Relaxed structures from a DFT study of an O vacancy near the interface of amorphous HfO2 on monolayer MoS2

They can include metastable forms and reference structures, such as a clean host or a free molecule. Learned potentials proposed many of the starting structures, and made any amorphous part.

A reaction's end (H10Hf46Mo16O95S32, charge +2), relaxed in r2SCAN+rVV10:
199
Lattice="12.6898 0 0 0 10.9897 0 0 0 19.6023" pbc="T T T"
S 0.957 7.122 1.406
S 4.135 7.128 1.433
S 10.465 7.109 1.438
S 2.549 9.9 1.41
S 8.872 9.928 1.448
S 12.052 9.908 1.401
S 0.945 1.642 1.461
S 4.13 1.648 1.458
S 7.303 1.652 1.483
S 10.467 1.668 1.515
S 2.536 4.372 1.46
S 5.724 4.362 1.475
S 8.891 4.366 1.515
S 12.039 4.369 1.466
S 7.311 7.129 1.453
S 5.708 9.917 1.466
Mo 0.955 8.963 2.947
Mo 2.535 0.726 3.003
Mo 5.709 0.731 3.034
Mo 8.876 0.733 3.044
Mo 12.058 0.713 3.018
Mo 0.949 3.479 3.02
Mo 4.125 3.472 3.023
Mo 2.548 6.219 2.985
Mo 5.715 6.218 3.003
Mo 8.882 6.22 3.026
Mo 12.066 6.219 2.992
Mo 4.126 8.969 2.983
Mo 7.285 8.966 2.99
Mo 10.48 8.963 2.958
Mo 7.297 3.47 3.056
Mo 10.478 3.482 3.081
S 0.941 1.648 4.544
S 0.976 7.145 4.523
S 4.126 7.145 4.543
S 10.48 7.151 4.541
S 8.882 9.84 4.51
S 12.07 9.839 4.504
S 2.528 9.858 4.525
S 4.112 1.64 4.578
S 7.285 1.635 4.614
S 10.471 1.611 4.619
S 2.545 4.405 4.578
S 5.699 4.407 4.583
S 8.877 4.409 4.62
S 12.082 4.423 4.595
S 7.287 7.15 4.561
S 5.704 9.868 4.568
H 2.288 1.056 6.468
H 2.076 0.332 6.575
H 11.373 7.898 6.656
H 8.916 9.991 6.688
H 9.029 3.376 7.142
O 12.162 7.791 7.205
O 12.039 10.714 7.196
O 12.068 2.505 7.345
H 6.321 5.372 7.427
O 9.279 10.576 7.362
Hf 10.728 1.118 7.458
O 6.792 6.217 7.544
O 3.555 6.522 7.637
O 8.962 2.768 7.9
O 5.353 3.858 7.86
O 4.36 9.804 7.878
O 1.377 4.808 7.987
O 1.999 9.838 8.044
O 2.747 2.653 8.212
Hf 3.558 4.64 8.23
O 5.228 1.087 8.273
Hf 12.636 6.119 8.34
Hf 3.184 0.584 8.435
O 11.178 4.84 8.409
O 7.624 8.877 8.523
Hf 0.063 9.454 8.499
Hf 3.283 8.208 8.597
Hf 6.679 2.575 8.655
Hf 0.716 2.936 8.71
Hf 6.075 10.169 8.836
O 1.248 7.634 8.985
O 7.59 0.612 9.215
O 1.087 1.036 9.311
Hf 7.26 6.92 9.271
O 10.584 0.598 9.378
O 9.21 6.305 9.434
Hf 9.211 9.927 9.406
O 5.316 7.931 9.53
O 10.834 8.728 9.459
O 7.541 4.354 9.593
Hf 9.672 4.279 9.66
O 3.755 5.109 10.178
O 3.302 0.172 10.356
O 11.417 3.069 10.404
O 12.351 6.34 10.365
O 6.07 2.456 10.535
O 1.169 3.669 10.549
O 0.55 9.671 10.489
O 3.076 8.118 10.69
O 5.917 10.477 10.773
O 8.774 2.604 10.924
O 8.555 8.422 10.864
Hf 10.292 7.211 10.968
O 6.509 6.13 11.1
Hf 0.947 7.818 11.189
Hf 1.301 0.464 11.264
Hf 10.476 1.488 11.253
Hf 4.623 6.843 11.254
O 9.024 10.857 11.283
Hf 7.25 0.978 11.403
O 10.4 5.173 11.398
Hf 6.887 4.088 11.607
Hf 2.909 3.935 11.735
Hf 12.367 4.571 11.723
Hf 4.185 10.137 11.909
O 1.596 5.505 12.048
O 11.749 8.085 12.108
O 12.197 0.745 12.21
O 2.151 2.082 12.324
O 4.981 4.107 12.4
O 5.265 8.461 12.436
O 2.241 10.197 12.529
Hf 8.385 9.213 12.765
O 4.718 0.575 13.037
O 7.048 2.348 13
O 8.295 4.625 13.022
O 9.41 7.302 12.998
O 3.847 6.433 13.123
O 1.607 7.861 13.054
O 9.944 1.651 13.234
O 7.264 10.798 13.159
O 12.506 3.486 13.39
O 10.09 9.755 13.496
O 12.315 6.071 13.707
O 2.84 4.037 13.782
Hf 11.278 0.311 14.14
Hf 1.876 6.069 14.08
Hf 11.18 7.882 14.084
O 6.144 5.874 14.221
Hf 1.478 2.473 14.264
Hf 8.689 2.971 14.27
Hf 5.121 7.648 14.329
Hf 8.182 6.225 14.408
O 7.291 8.244 14.358
Hf 1.723 9.406 14.423
Hf 6.06 0.841 14.463
Hf 4.762 4.421 14.519
O 12.373 9.552 14.511
O 1.881 0.458 14.757
O 3.679 9.02 14.846
O 4.902 2.431 15.153
O 10.132 6.124 15.159
Hf 11.697 4.732 15.252
O 12.577 1.662 15.374
O 10.34 3.2 15.448
O 1.057 4.521 15.414
O 1.42 7.511 15.428
O 7.671 1.747 15.521
O 7.955 4.469 15.515
O 3.582 5.854 15.5
O 5.833 10.266 15.663
O 10.302 0.479 15.811
O 10.082 8.653 15.873
O 2.386 2.532 16.176
O 5.38 7.76 16.348
O 12.11 6.46 16.505
O 7.981 6.884 16.472
O 5.409 4.447 16.616
Hf 7.202 8.842 16.575
O 1.763 9.604 16.696
Hf 1.409 0.635 16.795
Hf 4.032 9.448 16.859
Hf 11.352 2.015 17.061
Hf 4.363 2.382 17.136
Hf 10.29 7.063 17.136
O 8.206 10.476 17.127
O 11.939 4.006 17.219
O 3.472 0.459 17.348
Hf 7.327 5.019 17.332
Hf 0.936 7.677 17.325
O 12.187 0.055 17.436
Hf 1.344 3.931 17.368
Hf 10.374 10.127 17.368
Hf 7.877 1.496 17.498
Hf 3.928 5.941 17.492
O 3.202 7.862 17.82
O 5.939 1.49 17.923
O 1.759 5.872 17.91
O 11.724 8.416 17.966
O 0.659 2.143 18.051
O 7.945 3.38 18.136
O 3.387 3.94 18.079
O 5.804 9.365 18.134
O 9.862 1.201 18.196
O 9.286 5.599 18.225
O 9.072 8.471 18.257
O 5.8 6.075 18.507
H 5.993 10.229 18.532
H 9.672 4.811 18.624
H 5.981 6.891 18.993
H 8.942 8.3 19.195

A reaction's end (H10Hf46Mo16O95S32, charge +2), relaxed in r2SCAN+rVV10:
199
Lattice="12.6898 0 0 0 10.9897 0 0 0 19.6023" pbc="T T T"
S 1.401 1.442 1.548
S 4.55 1.447 1.546
S 7.72 1.44 1.508
S 10.928 1.448 1.54
S 6.135 4.182 1.524
S 9.336 4.167 1.516
S 12.516 4.173 1.527
S 1.409 6.931 1.518
S 7.721 6.932 1.493
S 10.921 6.918 1.477
S 2.995 9.699 1.528
S 6.138 9.7 1.543
S 9.331 9.712 1.501
S 12.526 9.699 1.49
S 2.977 4.184 1.567
S 4.54 6.954 1.557
Mo 9.318 6.019 3.04
Mo 10.931 8.761 3.022
Mo 2.978 0.525 3.109
Mo 6.148 0.531 3.095
Mo 9.315 0.535 3.067
Mo 12.502 0.512 3.093
Mo 1.395 3.269 3.117
Mo 4.569 3.273 3.107
Mo 7.736 3.274 3.065
Mo 10.918 3.28 3.093
Mo 2.979 6.022 3.108
Mo 6.15 6.023 3.073
Mo 12.504 6.019 3.063
Mo 1.404 8.764 3.066
Mo 4.567 8.777 3.103
Mo 7.734 8.764 3.052
S 10.886 1.435 4.644
S 7.736 1.453 4.636
S 6.17 4.2 4.636
S 9.315 4.206 4.625
S 12.492 4.213 4.647
S 1.387 6.941 4.641
S 7.747 6.941 4.61
S 10.893 6.937 4.579
S 12.501 9.647 4.601
S 9.339 9.653 4.564
S 1.378 1.424 4.659
S 4.568 1.441 4.667
S 2.994 4.192 4.677
S 4.582 6.938 4.651
S 2.972 9.672 4.653
S 6.172 9.68 4.651
H 8.97 10.147 6.653
H 11.272 7.424 6.888
H 8.935 3.431 7.161
H 2.388 2.012 7.284
O 11.929 10.739 7.269
O 9.142 10.794 7.349
H 6.293 5.435 7.384
O 12.11 7.513 7.364
Hf 10.685 1.201 7.531
O 11.984 2.698 7.49
O 1.587 4.723 7.61
O 6.669 6.312 7.566
O 3.605 6.635 7.615
O 5.289 3.865 7.772
H 11.257 4.084 7.784
O 4.27 9.822 7.831
O 8.922 2.849 7.941
O 1.882 9.785 7.982
O 10.956 4.939 8.212
O 5.085 1.112 8.267
Hf 3.609 4.769 8.271
Hf 3.076 0.488 8.386
Hf 12.613 9.31 8.386
Hf 1.002 2.904 8.509
Hf 0.159 5.891 8.538
O 7.539 8.978 8.474
Hf 3.249 8.235 8.632
Hf 6.546 2.585 8.667
Hf 5.959 10.209 8.843
O 1.286 7.498 9.034
O 7.449 0.682 9.221
O 1.067 1.083 9.252
Hf 7.187 7.039 9.268
O 10.439 0.723 9.421
O 9.114 6.386 9.4
O 10.684 8.857 9.384
Hf 9.074 10.058 9.394
O 2.917 3.154 9.514
O 7.41 4.415 9.576
O 5.271 8.088 9.556
Hf 9.485 4.359 9.697
O 0.496 4.292 9.868
O 3.705 5.495 10.164
O 3.156 0.143 10.32
O 0.413 9.694 10.331
O 12.147 6.539 10.383
O 5.908 2.532 10.527
O 11.09 3.193 10.566
O 3.02 8.264 10.743
O 8.423 8.525 10.831
O 5.764 10.566 10.776
Hf 10.185 7.352 10.936
O 8.545 2.681 10.968
O 6.469 6.23 11.1
Hf 1.132 0.484 11.199
Hf 0.832 7.927 11.173
Hf 10.292 1.556 11.32
Hf 4.584 6.972 11.3
O 8.843 10.937 11.292
Hf 7.071 1.057 11.433
O 10.219 5.336 11.391
Hf 2.945 3.953 11.473
Hf 6.79 4.16 11.593
Hf 12.154 4.679 11.685
O 1.493 5.377 11.934
Hf 4.035 10.178 11.897
O 1.773 2.277 12.051
O 11.619 8.244 12.109
O 12.026 0.737 12.173
O 4.854 4.222 12.297
O 5.219 8.589 12.479
O 2.045 10.22 12.468
Hf 8.232 9.278 12.763
O 4.532 0.638 13.041
O 6.85 2.425 13.028
O 8.178 4.664 13.024
O 9.26 7.38 12.976
O 1.473 7.86 13.014
O 3.726 6.544 13.117
O 7.113 10.868 13.175
O 9.785 1.682 13.283
O 12.281 3.53 13.345
O 9.934 9.813 13.504
O 12.157 6.101 13.579
O 2.772 3.992 13.665
Hf 1.782 6.052 13.979
Hf 11.156 0.34 14.144
Hf 1.308 2.565 14.142
Hf 11.034 7.919 14.069
O 5.999 5.928 14.172
Hf 8.52 3.008 14.296
Hf 5.012 7.727 14.338
Hf 8.034 6.274 14.389
O 7.165 8.3 14.381
Hf 1.584 9.429 14.38
Hf 5.895 0.871 14.473
Hf 4.63 4.442 14.479
O 12.234 9.568 14.533
O 1.687 0.521 14.646
O 3.55 9.1 14.804
O 4.774 2.475 15.146
O 9.974 6.142 15.112
Hf 11.548 4.761 15.159
O 12.426 1.745 15.339
O 0.919 4.544 15.294
O 1.371 7.512 15.354
O 7.511 1.772 15.54
O 10.174 3.253 15.456
O 7.78 4.515 15.503
O 3.421 5.811 15.46
O 5.693 10.283 15.668
O 10.163 0.52 15.805
O 9.908 8.693 15.86
O 2.242 2.577 16.093
O 11.969 6.581 16.319
O 5.224 7.78 16.352
O 7.836 6.914 16.462
O 5.267 4.493 16.594
Hf 7.071 8.877 16.602
O 1.623 9.657 16.614
Hf 1.256 0.703 16.708
Hf 3.881 9.498 16.837
Hf 11.207 2.08 17.039
Hf 4.211 2.434 17.11
O 11.815 4.097 17.142
Hf 10.154 7.095 17.094
O 8.066 10.516 17.148
Hf 0.805 7.721 17.226
O 3.317 0.511 17.292
Hf 1.206 3.973 17.279
Hf 7.187 5.058 17.332
O 12.057 0.102 17.392
Hf 3.784 5.978 17.444
Hf 10.24 10.17 17.356
Hf 7.731 1.537 17.52
O 1.593 5.917 17.821
O 3.044 7.903 17.784
O 5.783 1.554 17.921
O 11.587 8.434 17.923
O 0.514 2.204 17.995
O 3.222 3.988 18.039
O 7.822 3.423 18.133
O 5.633 9.406 18.139
O 9.737 1.251 18.191
O 9.154 5.648 18.214
O 8.926 8.493 18.233
O 5.652 6.08 18.503
H 9.529 4.87 18.645
H 5.825 10.259 18.556
H 5.809 6.871 19.034
H 8.796 8.301 19.168

A reaction's end (H10Hf46Mo16O95S32, charge +2), relaxed in r2SCAN+rVV10:
199
Lattice="12.6898 0 0 0 10.9897 0 0 0 19.6023" pbc="T T T"
S 7.692 1.577 1.432
S 10.876 7.038 1.404
S 1.368 7.058 1.432
S 7.685 7.054 1.43
S 2.963 9.833 1.435
S 9.296 9.844 1.415
S 12.486 9.834 1.395
S 1.368 1.579 1.466
S 4.521 1.588 1.46
S 10.891 1.587 1.463
S 2.941 4.326 1.492
S 6.11 4.312 1.46
S 9.299 4.29 1.463
S 12.47 4.301 1.452
S 4.512 7.077 1.479
S 6.112 9.834 1.462
Mo 10.897 8.892 2.934
Mo 12.466 0.644 3.005
Mo 2.945 0.661 3.019
Mo 6.121 0.662 3.009
Mo 9.283 0.663 2.985
Mo 1.356 3.408 3.034
Mo 4.533 3.414 3.028
Mo 7.701 3.401 3.007
Mo 10.883 3.406 3.032
Mo 9.279 6.145 2.979
Mo 12.466 6.147 2.985
Mo 2.942 6.159 3.031
Mo 6.114 6.152 3.01
Mo 1.362 8.896 2.967
Mo 4.538 8.906 3.011
Mo 7.703 8.895 2.974
S 7.709 7.077 4.545
S 10.859 7.071 4.498
S 2.934 9.79 4.542
S 9.312 9.784 4.481
S 12.47 9.782 4.508
S 10.85 1.547 4.567
S 1.335 1.571 4.565
S 4.548 1.583 4.561
S 7.705 1.57 4.564
S 2.949 4.33 4.607
S 6.128 4.33 4.574
S 9.281 4.332 4.568
S 12.46 4.343 4.579
S 1.346 7.08 4.554
S 4.541 7.078 4.577
S 6.137 9.812 4.567
H 3.08 0.99 6.342
H 2.827 0.272 6.352
H 11.335 7.91 6.605
H 8.876 9.985 6.681
H 8.913 3.408 7.141
O 12.092 7.807 7.197
O 11.824 10.68 7.175
O 11.941 2.502 7.348
H 6.208 5.409 7.398
O 9.061 10.65 7.352
Hf 10.579 1.137 7.454
O 6.686 6.247 7.526
O 3.432 6.548 7.624
O 5.226 3.883 7.845
O 8.84 2.798 7.896
O 4.236 9.823 7.92
O 1.258 4.829 7.977
O 1.868 9.895 7.999
O 2.606 2.66 8.18
Hf 3.431 4.661 8.207
O 5.094 1.118 8.293
Hf 12.526 6.142 8.349
O 11.075 4.852 8.419
Hf 3.034 0.61 8.469
O 7.493 8.897 8.54
Hf 12.637 9.482 8.481
Hf 3.162 8.226 8.598
Hf 6.545 2.603 8.66
Hf 0.587 2.958 8.7
Hf 5.956 10.212 8.838
O 1.134 7.669 8.989
O 7.461 0.653 9.23
O 0.96 1.058 9.319
Hf 7.133 6.936 9.267
O 10.45 0.628 9.374
O 9.091 6.324 9.429
O 10.705 8.752 9.442
Hf 9.084 9.952 9.405
O 5.183 7.909 9.526
O 7.416 4.379 9.592
Hf 9.552 4.301 9.662
O 3.623 5.121 10.163
O 3.171 0.191 10.388
O 11.286 3.089 10.416
O 12.236 6.37 10.37
O 5.94 2.485 10.541
O 1.041 3.691 10.541
O 0.423 9.699 10.477
O 2.956 8.141 10.696
O 5.787 10.492 10.777
O 8.645 2.632 10.933
O 8.438 8.445 10.864
Hf 10.169 7.237 10.963
O 6.394 6.149 11.107
Hf 0.824 7.854 11.191
Hf 1.17 0.483 11.277
Hf 10.345 1.508 11.259
Hf 4.501 6.847 11.252
O 8.893 10.878 11.281
Hf 7.118 1.002 11.408
O 10.279 5.202 11.396
Hf 6.766 4.112 11.61
Hf 2.78 3.954 11.73
Hf 12.242 4.593 11.724
Hf 4.055 10.144 11.922
O 1.473 5.519 12.051
O 11.622 8.115 12.106
O 12.064 0.761 12.217
O 2.017 2.104 12.326
O 4.852 4.139 12.393
O 5.146 8.47 12.434
O 2.104 10.207 12.534
Hf 8.256 9.232 12.765
O 4.588 0.583 13.049
O 6.915 2.37 13.007
O 8.176 4.642 13.023
O 9.284 7.323 12.996
O 3.715 6.454 13.127
O 1.474 7.877 13.06
O 9.813 1.666 13.24
O 7.138 10.82 13.162
O 12.376 3.505 13.392
O 9.96 9.776 13.499
O 12.187 6.09 13.704
O 2.714 4.052 13.782
Hf 1.75 6.085 14.081
Hf 11.05 7.902 14.082
Hf 11.146 0.33 14.151
O 6.018 5.891 14.216
Hf 1.348 2.493 14.27
Hf 8.56 2.987 14.277
Hf 4.994 7.665 14.328
Hf 8.054 6.244 14.405
O 7.164 8.265 14.358
Hf 1.593 9.422 14.43
Hf 5.935 0.858 14.47
Hf 4.636 4.438 14.516
O 12.243 9.569 14.519
O 1.747 0.475 14.762
O 3.553 9.041 14.844
O 4.772 2.447 15.152
O 10.005 6.143 15.157
Hf 11.569 4.749 15.251
O 12.446 1.682 15.382
O 0.929 4.537 15.415
O 1.3 7.526 15.432
O 7.543 1.765 15.531
O 10.212 3.218 15.452
O 7.826 4.487 15.512
O 3.456 5.869 15.499
O 5.707 10.285 15.671
O 10.171 0.499 15.822
O 9.948 8.676 15.874
O 2.252 2.545 16.181
O 5.254 7.778 16.349
O 11.983 6.482 16.5
O 7.849 6.898 16.463
O 5.283 4.461 16.614
Hf 7.077 8.859 16.578
O 1.636 9.62 16.703
Hf 1.277 0.652 16.802
Hf 3.905 9.464 16.862
Hf 11.222 2.034 17.072
Hf 4.236 2.398 17.133
Hf 10.159 7.082 17.13
O 8.075 10.497 17.14
O 11.809 4.027 17.222
Hf 7.204 5.036 17.329
Hf 0.807 7.693 17.324
O 12.056 0.071 17.442
O 3.345 0.477 17.351
Hf 1.21 3.947 17.372
Hf 10.24 10.145 17.38
Hf 7.753 1.518 17.512
Hf 3.802 5.953 17.487
O 3.079 7.872 17.827
O 5.814 1.521 17.931
O 1.629 5.887 17.908
O 11.588 8.437 17.965
O 0.526 2.159 18.064
O 7.836 3.403 18.137
O 3.257 3.956 18.073
O 5.666 9.381 18.139
O 9.737 1.22 18.212
O 9.155 5.628 18.225
O 8.92 8.478 18.241
O 5.685 6.089 18.501
H 5.862 10.243 18.539
H 9.539 4.843 18.635
H 5.852 6.919 18.966
H 8.756 8.279 19.169

A reaction's end (H10Hf46Mo16O95S32, charge +2), relaxed in HSE06+D3(BJ):
199
Lattice="12.6898 0 0 0 10.9897 0 0 0 19.6023" pbc="T T T"
S 7.723 1.401 1.537
S 9.337 4.133 1.543
S 1.406 6.891 1.547
S 7.722 6.896 1.526
S 10.921 6.882 1.514
S 9.328 9.665 1.54
S 12.522 9.659 1.523
S 1.398 1.401 1.573
S 4.551 1.407 1.576
S 10.926 1.407 1.569
S 2.976 4.145 1.589
S 6.135 4.146 1.551
S 12.514 4.135 1.554
S 4.542 6.915 1.584
S 2.991 9.66 1.556
S 6.139 9.656 1.567
Mo 10.93 8.722 3.04
Mo 2.973 0.485 3.115
Mo 6.152 0.489 3.099
Mo 9.314 0.495 3.076
Mo 12.503 0.474 3.102
Mo 1.393 3.229 3.12
Mo 4.569 3.239 3.112
Mo 7.736 3.237 3.071
Mo 10.919 3.243 3.098
Mo 2.977 5.982 3.111
Mo 6.151 5.985 3.083
Mo 9.318 5.982 3.052
Mo 12.503 5.978 3.073
Mo 1.401 8.725 3.074
Mo 4.565 8.739 3.108
Mo 7.732 8.724 3.067
S 1.379 1.388 4.646
S 4.57 1.402 4.646
S 7.736 1.416 4.62
S 10.887 1.397 4.625
S 6.17 4.162 4.621
S 9.316 4.166 4.611
S 12.494 4.17 4.633
S 1.386 6.901 4.626
S 4.577 6.9 4.635
S 7.746 6.9 4.602
S 10.895 6.897 4.574
S 2.969 9.633 4.638
S 6.168 9.641 4.637
S 9.337 9.617 4.562
S 12.503 9.611 4.593
S 2.989 4.154 4.658
H 9.006 10.139 6.65
H 11.27 7.374 6.878
H 5.026 1.242 7.062
H 9.007 3.456 7.14
H 2.369 1.985 7.309
O 11.874 10.655 7.264
O 9.12 10.795 7.344
O 12.083 2.553 7.401
H 6.279 5.468 7.359
O 12.1 7.486 7.352
Hf 10.716 1.188 7.507
O 6.698 6.319 7.54
O 1.591 4.689 7.637
O 3.599 6.6 7.631
O 5.335 3.858 7.796
O 8.922 2.877 7.912
O 4.221 9.833 7.88
O 5.082 1.15 8.026
O 1.828 9.758 7.951
Hf 3.605 4.729 8.292
O 11.019 4.988 8.345
Hf 2.892 0.412 8.402
Hf 12.552 9.252 8.407
Hf 0.954 2.925 8.514
O 7.526 8.97 8.483
Hf 0.078 5.842 8.557
Hf 3.207 8.194 8.629
Hf 6.719 2.732 8.691
Hf 5.949 10.146 8.832
O 1.256 7.518 9.04
O 7.366 0.689 9.175
O 1.048 1.076 9.267
Hf 7.19 7.011 9.266
O 10.416 0.736 9.408
O 9.111 6.449 9.415
O 10.667 8.869 9.393
Hf 9.065 10.074 9.384
O 2.922 3.154 9.528
O 5.269 8.078 9.541
Hf 9.62 4.433 9.624
O 7.466 4.47 9.561
O 0.525 4.273 9.935
O 3.695 5.496 10.169
O 3.141 0.147 10.313
O 0.412 9.702 10.334
O 12.171 6.56 10.425
O 5.916 2.573 10.473
O 11.082 3.213 10.614
O 3.026 8.259 10.733
O 5.719 10.576 10.731
O 8.425 8.549 10.842
O 8.492 2.645 10.92
Hf 10.189 7.371 10.95
O 6.457 6.223 11.088
Hf 1.105 0.493 11.223
Hf 0.844 7.941 11.18
Hf 10.252 1.575 11.302
Hf 4.58 6.967 11.302
O 8.802 10.955 11.266
Hf 7.03 1.068 11.405
O 10.235 5.368 11.387
Hf 2.932 3.959 11.475
Hf 6.812 4.168 11.591
Hf 12.164 4.705 11.709
Hf 4.021 10.186 11.894
O 1.501 5.394 11.966
O 1.772 2.276 12.07
O 11.625 8.267 12.115
O 11.999 0.754 12.158
O 4.865 4.228 12.291
O 5.198 8.597 12.469
O 2.041 10.231 12.468
Hf 8.235 9.302 12.76
O 4.555 0.661 12.997
O 6.856 2.438 13.008
O 8.181 4.678 13.028
O 9.264 7.409 12.983
O 1.497 7.872 13.022
O 3.745 6.541 13.126
O 7.094 10.878 13.145
O 9.778 1.708 13.267
O 12.298 3.559 13.369
O 9.932 9.844 13.495
O 12.168 6.128 13.61
O 2.779 4.005 13.667
Hf 1.783 6.067 13.988
Hf 11.153 0.37 14.129
Hf 11.036 7.956 14.056
Hf 1.315 2.585 14.151
O 6.012 5.953 14.176
Hf 8.53 3.029 14.294
Hf 5.019 7.745 14.334
Hf 5.897 0.895 14.45
Hf 8.048 6.297 14.401
O 7.167 8.318 14.375
Hf 1.58 9.44 14.388
Hf 4.632 4.471 14.465
O 12.236 9.607 14.504
O 1.692 0.53 14.649
O 3.548 9.104 14.802
O 4.779 2.495 15.134
O 9.995 6.184 15.121
Hf 11.56 4.784 15.18
O 12.436 1.752 15.336
O 0.931 4.554 15.308
O 10.183 3.275 15.444
O 1.324 7.53 15.359
O 7.51 1.79 15.521
O 7.801 4.544 15.504
O 3.423 5.834 15.46
O 5.693 10.303 15.643
O 10.173 0.542 15.796
O 9.962 8.71 15.857
O 2.247 2.582 16.096
O 11.98 6.528 16.416
O 5.224 7.811 16.351
O 7.838 6.949 16.466
O 5.272 4.516 16.581
Hf 7.05 8.908 16.594
O 1.63 9.665 16.616
Hf 1.267 0.711 16.706
Hf 3.875 9.504 16.833
Hf 11.222 2.079 17.034
Hf 4.22 2.439 17.098
O 11.829 4.07 17.146
Hf 10.172 7.12 17.108
O 8.072 10.528 17.128
Hf 0.814 7.716 17.243
O 3.324 0.521 17.286
Hf 1.214 3.973 17.287
Hf 7.195 5.077 17.329
Hf 10.253 10.187 17.342
O 12.062 0.118 17.391
Hf 3.786 5.978 17.444
Hf 7.741 1.551 17.5
O 1.621 5.912 17.837
O 3.043 7.907 17.781
O 5.796 1.561 17.907
O 11.612 8.452 17.926
O 0.537 2.2 17.998
O 3.236 3.986 18.032
O 7.818 3.435 18.118
O 5.624 9.467 18.126
O 9.738 1.26 18.179
O 9.156 5.665 18.214
O 8.967 8.528 18.241
O 5.651 6.07 18.508
H 5.798 10.343 18.491
H 9.527 4.891 18.643
H 5.805 6.811 19.098
H 8.86 8.396 19.184
